Relaxed structures from a DFT study of phenol adsorbed on bare NiAl(110)

They can include metastable forms and reference structures, such as a clean host or a free molecule. Learned potentials proposed many of the starting structures, and made any amorphous part.

A slab (Al32C6H6Ni32O), relaxed in r2SCAN+rVV10 with the first 32 atoms held:
77
Lattice="11.4299 0 0 -5.7149 8.0822 0 0 0 27" pbc="T T F"
Al 1.429 0 5
Al 4.286 0 5
Al 7.144 0 5
Al 10.001 0 5
Ni 0 2.021 5
Ni 2.857 2.021 5
Ni 5.715 2.021 5
Ni 8.572 2.021 5
Al -1.429 4.041 5
Al 1.429 4.041 5
Al 4.286 4.041 5
Al 7.144 4.041 5
Ni -2.857 6.062 5
Ni 0 6.062 5
Ni 2.857 6.062 5
Ni 5.715 6.062 5
Ni 0 0 7.021
Ni 2.857 0 7.021
Ni 5.715 0 7.021
Ni 8.572 0 7.021
Al -1.429 2.021 7.021
Al 1.429 2.021 7.021
Al 4.286 2.021 7.021
Al 7.144 2.021 7.021
Ni -2.857 4.041 7.021
Ni 0 4.041 7.021
Ni 2.857 4.041 7.021
Ni 5.715 4.041 7.021
Al -4.286 6.062 7.021
Al -1.429 6.062 7.021
Al 1.429 6.062 7.021
Al 4.286 6.062 7.021
Al 1.431 0.001 9.042
Al 7.142 0.003 9.04
Ni 0 2.02 9.01
Ni 2.859 2.02 9.012
Ni 5.711 2.022 9.01
Ni 8.574 2.022 9.01
Al -1.431 4.042 9.037
Al 1.426 4.038 9.038
Al 4.29 4.043 9.033
Al 7.145 4.041 9.041
Ni -2.855 6.061 9.015
Ni 0.009 6.061 9.031
Ni 2.841 6.059 9.038
Ni 5.719 6.063 9.009
Al -1.431 8.081 9.037
Al 4.287 8.081 9.038
Ni 0.004 0.006 10.944
Ni 2.859 0.003 10.947
Ni 5.712 0.002 10.936
Ni 8.569 0.002 10.938
Ni -2.856 4.039 10.949
Ni -0.002 4.04 10.936
Ni 2.861 4.043 10.928
Ni 5.714 4.043 10.944
Al -1.426 2.021 11.136
Al 1.433 2.03 11.144
Al 4.286 2.024 11.141
Al 7.138 2.024 11.124
Al -4.285 6.062 11.136
Al -1.434 6.063 11.136
Al 4.303 6.065 11.114
Al 1.413 6.068 11.262
H 1.793 4.856 13.421
O 1.582 5.808 13.43
H 7.12 0.215 14.027
C 2.605 6.529 14.048
H 3.983 4.88 14.155
C 3.824 5.936 14.346
C 2.372 7.877 14.272
C 9.114 0.57 14.795
C 4.841 6.729 14.871
H 8.947 1.628 14.962
C 10.35 0.003 15.087
H 5.801 6.279 15.093
H -0.279 0.617 15.479

A slab (Al32C6H6Ni32O), relaxed in r2SCAN+rVV10 with the first 32 atoms held:
77
Lattice="11.4299 0 0 -5.7149 8.0822 0 0 0 27" pbc="T T F"
Al 1.429 0 5
Al 4.286 0 5
Al 7.144 0 5
Al 10.001 0 5
Ni 0 2.021 5
Ni 2.857 2.021 5
Ni 5.715 2.021 5
Ni 8.572 2.021 5
Al -1.429 4.041 5
Al 1.429 4.041 5
Al 4.286 4.041 5
Al 7.144 4.041 5
Ni -2.857 6.062 5
Ni 0 6.062 5
Ni 2.857 6.062 5
Ni 5.715 6.062 5
Ni 0 0 7.021
Ni 2.857 0 7.021
Ni 5.715 0 7.021
Ni 8.572 0 7.021
Al -1.429 2.021 7.021
Al 1.429 2.021 7.021
Al 4.286 2.021 7.021
Al 7.144 2.021 7.021
Ni -2.857 4.041 7.021
Ni 0 4.041 7.021
Ni 2.857 4.041 7.021
Ni 5.715 4.041 7.021
Al -4.286 6.062 7.021
Al -1.429 6.062 7.021
Al 1.429 6.062 7.021
Al 4.286 6.062 7.021
Al 1.425 0.002 9.04
Al 4.286 0.003 9.042
Al 7.149 0.001 9.035
Al 10 0.001 9.044
Ni -0.003 2.023 9.012
Ni 2.857 2.022 9.015
Ni 5.717 2.021 9.012
Ni 8.574 2.02 9.013
Al -1.429 4.043 9.041
Al 1.429 4.042 9.043
Al 4.286 4.042 9.042
Al 7.144 4.043 9.042
Ni -2.857 6.062 9.021
Ni 0 6.064 9.013
Ni 2.858 6.062 9.017
Ni 5.715 6.063 9.014
Ni -0.003 0.003 10.947
Ni 2.852 0.008 10.939
Ni 5.731 0.006 10.937
Ni -0.004 4.048 10.946
Ni 5.715 4.045 10.947
Ni -2.854 4.052 10.946
Ni 8.569 0.004 10.954
Ni 2.86 4.041 10.951
Al -1.428 2.025 11.141
Al 1.423 2.029 11.133
Al 4.293 2.024 11.148
Al 7.147 2.03 11.136
Al 1.428 6.062 11.136
Al 4.286 6.064 11.141
Al 7.139 6.066 11.15
Al -1.425 6.074 11.151
H 5.607 0.389 13.827
O 4.789 0.755 14.196
H -0.459 6.205 14.206
C -1.502 6.494 14.293
C -1.848 7.848 14.321
H -2.221 4.479 14.378
C -2.495 5.526 14.411
C 2.535 0.143 14.474
H 2.289 1.198 14.492
H 6.832 5.138 14.635
C -3.829 5.896 14.552
C -4.16 7.249 14.59
H -5.197 7.548 14.693

A slab (Al32C6H6Ni32O), relaxed in r2SCAN+rVV10 with the first 32 atoms held:
77
Lattice="11.4299 0 0 -5.7149 8.0822 0 0 0 27" pbc="T T F"
Al 1.429 0 5
Al 4.286 0 5
Al 7.144 0 5
Al 10.001 0 5
Ni 0 2.021 5
Ni 2.857 2.021 5
Ni 5.715 2.021 5
Ni 8.572 2.021 5
Al -1.429 4.041 5
Al 1.429 4.041 5
Al 4.286 4.041 5
Al 7.144 4.041 5
Ni -2.857 6.062 5
Ni 0 6.062 5
Ni 2.857 6.062 5
Ni 5.715 6.062 5
Ni 0 0 7.021
Ni 2.857 0 7.021
Ni 5.715 0 7.021
Ni 8.572 0 7.021
Al -1.429 2.021 7.021
Al 1.429 2.021 7.021
Al 4.286 2.021 7.021
Al 7.144 2.021 7.021
Ni -2.857 4.041 7.021
Ni 0 4.041 7.021
Ni 2.857 4.041 7.021
Ni 5.715 4.041 7.021
Al -4.286 6.062 7.021
Al -1.429 6.062 7.021
Al 1.429 6.062 7.021
Al 4.286 6.062 7.021
Al 4.289 0.001 9.041
Al 10 0.003 9.04
Ni 0.001 2.022 9.01
Ni 2.858 2.02 9.011
Ni 5.717 2.019 9.011
Ni 8.569 2.022 9.01
Al -1.428 4.041 9.041
Al 1.426 4.042 9.037
Al 4.284 4.038 9.038
Al 7.147 4.043 9.033
Ni -2.854 6.062 9.009
Ni 0.002 6.061 9.015
Ni 2.867 6.061 9.031
Ni 5.698 6.059 9.038
Al -4.285 8.08 9.038
Al 1.427 8.081 9.037
Ni 2.862 0.006 10.944
Ni 5.717 0.002 10.947
Ni 8.57 0.002 10.936
Ni 11.427 0.002 10.938
Ni -2.859 4.042 10.944
Ni 0.001 4.039 10.95
Ni 2.856 4.04 10.936
Ni 5.718 4.043 10.928
Al 1.431 2.021 11.136
Al 4.291 2.029 11.143
Al 7.143 2.024 11.14
Al 9.995 2.024 11.125
Al -4.27 6.064 11.114
Al -1.428 6.062 11.136
Al 1.423 6.063 11.135
Al 4.271 6.069 11.261
H 4.634 4.852 13.42
O 4.435 5.806 13.429
H 10.004 0.215 14.032
C 5.467 6.514 14.047
H 6.825 4.849 14.148
C 6.679 5.906 14.343
C 5.25 7.864 14.275
C 0.572 0.543 14.801
C -3.725 6.684 14.871
H 0.417 1.602 14.97
H -2.77 6.222 15.091
C -3.914 8.042 15.091
H 2.609 0.562 15.485

A slab (Al32C6H6Ni32O), relaxed in rev-vdW-DF2 with the first 32 atoms held:
77
Lattice="11.5225 0 0 -5.7612 8.1476 0 0 0 27.2187" pbc="T T F"
Al 1.441 0 5.04
Al 4.321 0 5.04
Al 7.202 0 5.04
Al 10.082 0 5.04
Ni 0 2.037 5.04
Ni 2.88 2.037 5.04
Ni 5.761 2.037 5.04
Ni 8.641 2.037 5.04
Al -1.441 4.074 5.04
Al 1.441 4.074 5.04
Al 4.321 4.074 5.04
Al 7.202 4.074 5.04
Ni -2.88 6.111 5.04
Ni 0 6.111 5.04
Ni 2.88 6.111 5.04
Ni 5.761 6.111 5.04
Ni 0 0 7.078
Ni 2.88 0 7.078
Ni 5.761 0 7.078
Ni 8.641 0 7.078
Al -1.441 2.037 7.078
Al 1.441 2.037 7.078
Al 4.321 2.037 7.078
Al 7.202 2.037 7.078
Ni -2.88 4.074 7.078
Ni 0 4.074 7.078
Ni 2.88 4.074 7.078
Ni 5.761 4.074 7.078
Al -4.321 6.111 7.078
Al -1.441 6.111 7.078
Al 1.441 6.111 7.078
Al 4.321 6.111 7.078
Al 4.324 -0.001 9.117
Al 10.08 0 9.116
Ni 0.001 2.035 9.081
Ni 2.881 2.035 9.081
Ni 5.762 2.035 9.08
Ni 8.64 2.035 9.08
Al -1.438 4.072 9.117
Al 1.438 4.073 9.116
Al 4.317 4.071 9.112
Al 7.206 4.073 9.11
Ni -2.876 6.109 9.079
Ni 0.003 6.109 9.085
Ni 2.886 6.108 9.096
Ni 5.748 6.106 9.103
Al -4.319 8.144 9.114
Al 1.439 8.146 9.114
Ni 2.886 0.003 11.035
Ni 5.763 -0.001 11.041
Ni 8.641 0.001 11.032
Ni 11.52 -0.001 11.03
Ni -2.879 4.072 11.036
Ni 0.001 4.07 11.045
Ni 2.882 4.071 11.032
Ni 5.759 4.071 11.02
Al 1.443 2.035 11.235
Al 4.325 2.042 11.245
Al 7.201 2.038 11.238
Al 10.078 2.037 11.231
Al -4.307 6.111 11.219
Al -1.439 6.109 11.237
Al 1.437 6.11 11.238
Al 4.306 6.12 11.341
H 4.673 4.847 13.522
O 4.505 5.816 13.6
H 10.304 0.176 14.206
H 6.883 4.709 14.193
C 5.611 6.459 14.162
C 6.808 5.78 14.394
C 5.493 7.826 14.402
C 0.84 0.377 14.88
C -3.613 6.495 14.875
H -2.671 5.971 15.046
H 0.758 1.45 15.061
C -3.711 7.866 15.11
H 2.917 0.274 15.468

A slab (Al32C6H6Ni32O), relaxed in vdW-DF2 with the first 32 atoms held:
77
Lattice="11.7522 0 0 -5.8761 8.3101 0 0 0 27.7614" pbc="T T F"
Al 1.469 0 5.141
Al 4.407 0 5.141
Al 7.346 0 5.141
Al 10.283 0 5.141
Ni 0 2.078 5.141
Ni 2.938 2.078 5.141
Ni 5.876 2.078 5.141
Ni 8.814 2.078 5.141
Al -1.469 4.155 5.141
Al 1.469 4.155 5.141
Al 4.407 4.155 5.141
Al 7.346 4.155 5.141
Ni -2.938 6.233 5.141
Ni 0 6.233 5.141
Ni 2.938 6.233 5.141
Ni 5.876 6.233 5.141
Ni 0 0 7.219
Ni 2.938 0 7.219
Ni 5.876 0 7.219
Ni 8.814 0 7.219
Al -1.469 2.078 7.219
Al 1.469 2.078 7.219
Al 4.407 2.078 7.219
Al 7.346 2.078 7.219
Ni -2.938 4.155 7.219
Ni 0 4.155 7.219
Ni 2.938 4.155 7.219
Ni 5.876 4.155 7.219
Al -4.407 6.233 7.219
Al -1.469 6.233 7.219
Al 1.469 6.233 7.219
Al 4.407 6.233 7.219
Al 1.471 0.002 9.308
Al 4.41 0.001 9.311
Al 7.342 0.001 9.31
Al 10.278 0.002 9.306
Ni -0.001 2.079 9.251
Ni 2.94 2.079 9.252
Ni 5.876 2.081 9.254
Ni 8.81 2.081 9.252
Al -1.469 4.156 9.314
Al 1.468 4.155 9.313
Al 4.406 4.156 9.312
Al 7.345 4.157 9.311
Ni -2.935 6.233 9.251
Ni 0.002 6.232 9.255
Ni 2.936 6.232 9.254
Ni 5.872 6.232 9.253
Ni 2.942 0.004 11.275
Ni 5.877 0.002 11.283
Ni 8.812 0.003 11.274
Ni 11.745 0.003 11.263
Ni -2.94 4.159 11.283
Ni 0.001 4.155 11.285
Ni 2.938 4.155 11.281
Ni 5.872 4.161 11.282
Al 1.469 2.077 11.476
Al 4.409 2.082 11.477
Al 7.344 2.082 11.476
Al 10.279 2.081 11.466
Al -4.404 6.238 11.457
Al -1.468 6.234 11.474
Al 1.468 6.234 11.48
Al 4.397 6.235 11.497
H 5.044 5.134 14.364
O 4.703 6.04 14.472
H 10.273 0.263 14.841
C 5.742 6.897 14.84
H 7.296 5.398 14.902
C 7.058 6.45 15.017
C 5.421 8.253 14.987
C 0.555 0.853 15.31
C -3.692 7.375 15.338
H 0.309 1.903 15.419
C 1.877 0.422 15.482
H -2.674 7.03 15.466
H 2.656 1.133 15.724
